Relaxed structures from a DFT study of these cases:
- O in place of one Si atom in the top plane of the Si-terminated NiSi2(111) surface
- O in place of one Si atom 1.4 Å below the Si-terminated NiSi2(111) surface
- O in place of one Si atom 3.0 Å below the Si-terminated NiSi2(111) surface
- O in place of one Si atom 4.6 Å below the Si-terminated NiSi2(111) surface

They can include metastable forms, forms that only their symmetry keeps from distorting, and reference structures, such as a clean host or a free molecule. Many lattices were held, and may come from another functional. Learned potentials proposed many of the starting structures, and made any amorphous part.

A slab (16 Ni, 1 O and 31 Si atoms), relaxed in rev-vdW-DF2 with the first 16 atoms held:
48
Lattice="7.6835 0 0 -3.8417 6.6541 0 0 0 24.5" pbc="T T F"
Si 0 2.218 5.5
Si 3.842 2.218 5.5
Si -1.921 5.545 5.5
Si 1.921 5.545 5.5
Ni 1.921 1.109 6.284
Ni 5.763 1.109 6.284
Ni 0 4.436 6.284
Ni 3.842 4.436 6.284
Si 0 0 7.068
Si 3.842 0 7.068
Si -1.921 3.327 7.068
Si 1.921 3.327 7.068
Si 1.921 1.109 8.637
Si 5.763 1.109 8.637
Si 0 4.436 8.637
Si 3.842 4.436 8.637
Ni 1.923 3.334 9.428
Ni 5.761 3.326 9.402
Ni 0.007 6.653 9.428
Ni 3.84 6.653 9.427
Si -0.004 2.223 10.225
Si 3.842 2.218 10.225
Si -1.918 5.539 10.225
Si 1.92 5.545 10.259
Si 1.898 3.325 11.8
Si 5.74 3.314 11.758
Si -0.013 6.635 11.8
Si 3.821 6.642 11.793
Ni -0.04 2.213 12.555
Ni 3.82 2.205 12.556
Ni -1.945 5.512 12.555
Ni 1.905 5.536 12.63
Si 1.879 1.084 13.327
Si 5.732 1.119 13.381
Si -0.047 4.409 13.399
Si 3.835 4.404 13.381
Si 3.861 2.228 14.937
Si 0.014 2.24 14.996
Si -1.894 5.544 14.997
Si 1.88 5.519 14.976
Ni 1.95 1.124 15.557
Ni 5.733 1.191 15.684
Ni 3.899 4.368 15.684
Ni 0.059 4.469 15.697
O 2.998 6.166 16.022
Si 3.756 0.041 16.397
Si 1.915 3.231 16.397
Si -1.88 3.349 16.478

A slab (16 Ni, 1 O and 31 Si atoms), relaxed in rev-vdW-DF2 with the first 16 atoms held:
48
Lattice="7.6835 0 0 -3.8417 6.6541 0 0 0 24.5" pbc="T T F"
Si 0 2.218 5.5
Si 3.842 2.218 5.5
Si -1.921 5.545 5.5
Si 1.921 5.545 5.5
Ni 1.921 1.109 6.284
Ni 5.763 1.109 6.284
Ni 0 4.436 6.284
Ni 3.842 4.436 6.284
Si 0 0 7.068
Si 3.842 0 7.068
Si -1.921 3.327 7.068
Si 1.921 3.327 7.068
Si 1.921 1.109 8.637
Si 5.763 1.109 8.637
Si 0 4.436 8.637
Si 3.842 4.436 8.637
Ni 3.84 0 9.408
Ni 7.681 0.003 9.418
Ni -1.914 3.326 9.42
Ni 1.916 3.324 9.417
Si 0.002 2.217 10.248
Si 3.851 2.221 10.22
Si -1.92 5.538 10.222
Si 1.918 5.542 10.216
Si -1.883 3.318 11.817
Si 1.935 3.33 11.8
Si 0.023 6.64 11.779
Si 3.843 6.642 11.795
Ni 3.883 2.22 12.525
Ni -1.907 5.528 12.53
Ni 1.925 5.536 12.518
Ni 0.024 2.204 12.591
Si 1.968 1.087 13.327
Si 5.787 1.031 13.393
Si 0.06 4.452 13.418
Si 3.814 4.472 13.405
Si 3.894 2.224 14.857
Si -1.895 5.534 14.911
Si -0.022 2.199 14.97
Ni 1.953 1.104 15.622
Ni 5.779 1.067 15.699
Ni -0.009 4.373 15.709
Ni 3.908 4.395 15.673
Si 1.985 3.341 16.196
Si -3.798 6.605 16.258
Si 5.765 3.257 16.486
O 0.811 5.979 16.497
Si 3.775 0.637 16.931

A slab (16 Ni, 1 O and 31 Si atoms), relaxed in rev-vdW-DF2 with the first 16 atoms held:
48
Lattice="7.6835 0 0 -3.8417 6.6541 0 0 0 24.5" pbc="T T F"
Si 0 2.218 5.5
Si 3.842 2.218 5.5
Si -1.921 5.545 5.5
Si 1.921 5.545 5.5
Ni 1.921 1.109 6.284
Ni 5.763 1.109 6.284
Ni 0 4.436 6.284
Ni 3.842 4.436 6.284
Si 0 0 7.068
Si 3.842 0 7.068
Si -1.921 3.327 7.068
Si 1.921 3.327 7.068
Si 1.921 1.109 8.637
Si 5.763 1.109 8.637
Si 0 4.436 8.637
Si 3.842 4.436 8.637
Ni 3.841 0.002 9.4
Ni -1.916 3.326 9.423
Ni 1.917 3.329 9.405
Ni -3.841 6.653 9.43
Si 3.845 2.222 10.219
Si -1.912 5.539 10.242
Si 1.913 5.544 10.221
Si 0.002 2.221 10.251
Si -1.899 3.326 11.826
Si 1.924 3.339 11.788
Si 0.014 6.639 11.779
Si 3.837 6.644 11.811
Ni 3.853 2.219 12.515
Ni 1.909 5.539 12.523
Ni 0.017 2.221 12.576
Ni -1.901 5.534 12.56
Si 1.941 1.094 13.352
Si 5.773 1.057 13.39
Si 3.802 4.471 13.395
Si 0.065 4.45 13.484
Si 3.86 2.25 14.844
Si 0.045 2.219 14.946
Si -1.877 5.508 14.937
Ni 1.964 1.055 15.668
Ni 5.766 1.184 15.656
Ni 3.879 4.419 15.677
Ni 0.007 4.322 15.809
Si 3.799 6.631 16.234
Si 2.024 3.243 16.338
Si 3.906 0.184 16.532
Si 5.704 3.284 16.471
O 0.211 5.477 17.378

A slab (16 Ni, 1 O and 31 Si atoms), relaxed in rev-vdW-DF2 with the first 16 atoms held:
48
Lattice="7.6835 0 0 -3.8417 6.6541 0 0 0 24.5" pbc="T T F"
Si 0 2.218 5.5
Si 3.842 2.218 5.5
Si -1.921 5.545 5.5
Si 1.921 5.545 5.5
Ni 1.921 1.109 6.284
Ni 5.763 1.109 6.284
Ni 0 4.436 6.284
Ni 3.842 4.436 6.284
Si 0 0 7.068
Si 3.842 0 7.068
Si -1.921 3.327 7.068
Si 1.921 3.327 7.068
Si 1.921 1.109 8.637
Si 5.763 1.109 8.637
Si 0 4.436 8.637
Si 3.842 4.436 8.637
Ni 3.833 0.001 9.414
Ni 1.918 3.319 9.414
Ni 3.835 6.651 9.375
Ni 5.753 3.322 9.462
Si 0.022 2.183 10.238
Si 1.915 5.542 10.239
Si -1.94 5.581 10.239
Si 3.802 2.195 10.273
Si 0.028 0.015 11.741
Si 5.737 3.307 11.746
Si 3.895 0.024 11.834
Si 1.968 3.361 11.835
Ni 2 5.591 12.531
Ni 0.129 2.133 12.591
Ni 3.937 2.273 12.615
O -0.753 4.002 12.645
Ni -1.928 5.699 12.591
Si 5.824 1.089 13.377
Si 3.855 4.499 13.377
Si 2.01 1.16 13.461
Si 1.883 5.522 14.869
Si 0.046 2.232 14.955
Si 3.867 2.232 14.99
Si -1.885 5.577 14.956
Ni 5.78 1.103 15.684
Ni 0.013 4.443 15.733
Ni 3.846 4.454 15.684
Ni 1.954 1.128 15.784
Si 0.014 0.008 16.383
Si -1.886 3.347 16.383
Si 1.92 3.365 16.412
Si 0.032 6.633 16.412

A slab (16 Ni, 1 O and 31 Si atoms), relaxed in rev-vdW-DF2 with the first 16 atoms held:
48
Lattice="7.6835 0 0 -3.8417 6.6541 0 0 0 24.5" pbc="T T F"
Si 0 2.218 5.5
Si 3.842 2.218 5.5
Si -1.921 5.545 5.5
Si 1.921 5.545 5.5
Ni 1.921 1.109 6.284
Ni 5.763 1.109 6.284
Ni 0 4.436 6.284
Ni 3.842 4.436 6.284
Si 0 0 7.068
Si 3.842 0 7.068
Si -1.921 3.327 7.068
Si 1.921 3.327 7.068
Si 1.921 1.109 8.637
Si 5.763 1.109 8.637
Si 0 4.436 8.637
Si 3.842 4.436 8.637
Ni 3.839 0.021 9.432
Ni 1.93 3.338 9.428
Ni 5.753 3.325 9.42
Ni 3.842 6.636 9.359
Si 0.004 2.205 10.185
Si -1.91 5.536 10.241
Si 3.836 2.239 10.306
Si 1.91 5.555 10.265
Si 3.857 6.58 11.688
Si -1.856 3.343 11.842
Si -0.005 6.623 11.847
Si 1.836 3.392 11.868
Ni -0.003 2.051 12.437
Ni 3.822 2.266 12.612
Ni -1.96 5.548 12.553
Ni 1.957 5.648 12.591
Si 1.961 1.078 13.349
Si 5.73 1.191 13.367
Si 3.804 4.495 13.382
Si 0.082 2.016 14.716
O 0.849 3.501 14.904
Si -1.874 5.62 14.888
Si 3.89 2.378 14.981
Si 1.934 5.875 14.999
Ni 2.038 1.123 15.729
Ni 5.874 1.449 15.742
Ni 3.798 4.622 15.683
Ni 0 4.883 15.961
Si 1.931 3.435 16.342
Si -1.912 3.624 16.424
Si 0.069 0.148 16.461
Si 4.007 0.316 16.571

A slab (16 Ni, 1 O and 31 Si atoms), relaxed in rev-vdW-DF2 with the first 16 atoms held:
48
Lattice="7.6835 0 0 -3.8417 6.6541 0 0 0 24.5" pbc="T T F"
Si 0 2.218 5.5
Si 3.842 2.218 5.5
Si -1.921 5.545 5.5
Si 1.921 5.545 5.5
Ni 1.921 1.109 6.284
Ni 5.763 1.109 6.284
Ni 0 4.436 6.284
Ni 3.842 4.436 6.284
Si 0 0 7.068
Si 3.842 0 7.068
Si -1.921 3.327 7.068
Si 1.921 3.327 7.068
Si 1.921 1.109 8.637
Si 5.763 1.109 8.637
Si 0 4.436 8.637
Si 3.842 4.436 8.637
Ni 0.011 0.006 9.369
Ni 1.92 3.344 9.405
Ni 5.751 3.321 9.376
Ni 0.014 6.645 9.405
Si -0.02 2.194 10.23
Si 3.824 2.208 10.21
Si -1.952 5.54 10.23
Si 2.001 5.591 10.297
Si 5.69 3.285 11.718
Si 1.874 3.357 11.758
Si 0.003 6.599 11.757
O 0.766 0.443 12.516
Ni 3.751 2.166 12.549
Ni -0.109 2.311 12.572
Ni -1.894 5.404 12.573
Ni 1.852 5.505 12.622
Si 5.722 1.085 13.309
Si 3.8 4.413 13.309
Si 1.959 1.126 13.416
Si -0.011 4.428 13.429
Si 3.911 2.259 14.915
Si 1.957 5.566 14.949
Si 0.024 2.282 14.962
Si -1.853 5.533 14.962
Ni 1.963 1.133 15.645
Ni 5.801 1.14 15.668
Ni 3.887 4.454 15.668
Ni 0.049 4.465 15.775
Si 0.03 0.017 16.37
Si 3.884 0.039 16.405
Si -1.883 3.349 16.438
Si 1.976 3.344 16.405

A slab (16 Ni, 1 O and 31 Si atoms), relaxed in rev-vdW-DF2 with the first 16 atoms held:
48
Lattice="7.6835 0 0 -3.8417 6.6541 0 0 0 24.5" pbc="T T F"
Si 0 2.218 5.5
Si 3.842 2.218 5.5
Si -1.921 5.545 5.5
Si 1.921 5.545 5.5
Ni 1.921 1.109 6.284
Ni 5.763 1.109 6.284
Ni 0 4.436 6.284
Ni 3.842 4.436 6.284
Si 0 0 7.068
Si 3.842 0 7.068
Si -1.921 3.327 7.068
Si 1.921 3.327 7.068
Si 1.921 1.109 8.637
Si 5.763 1.109 8.637
Si 0 4.436 8.637
Si 3.842 4.436 8.637
Ni 3.812 0 9.427
Ni 7.616 0.039 9.36
Ni 1.921 3.327 9.4
Ni -1.935 3.352 9.427
Si 3.848 2.214 10.236
Si -1.799 5.475 10.22
Si -0.001 2.205 10.251
Si 1.932 5.553 10.251
O -3.007 6.172 11.099
Si -1.841 3.276 11.817
Si 1.995 3.284 11.771
Si 0.084 6.61 11.817
Ni 0.087 2.246 12.587
Ni 3.924 2.17 12.574
Ni 1.94 5.456 12.587
Ni -1.841 5.499 12.667
Si 5.903 1.028 13.263
Si 1.952 1.086 13.358
Si 0.045 4.41 13.376
Si 3.877 4.42 13.358
Si 0.027 2.208 14.932
Si 3.861 2.207 14.904
Si 1.943 5.527 14.932
Si -1.928 5.549 14.976
Ni 5.783 1.097 15.624
Ni 1.943 1.117 15.705
Ni 0.004 4.434 15.684
Ni 3.846 4.413 15.705
Si 3.874 0.004 16.374
Si 1.934 3.32 16.399
Si 5.776 3.298 16.373
Si -3.826 6.645 16.392
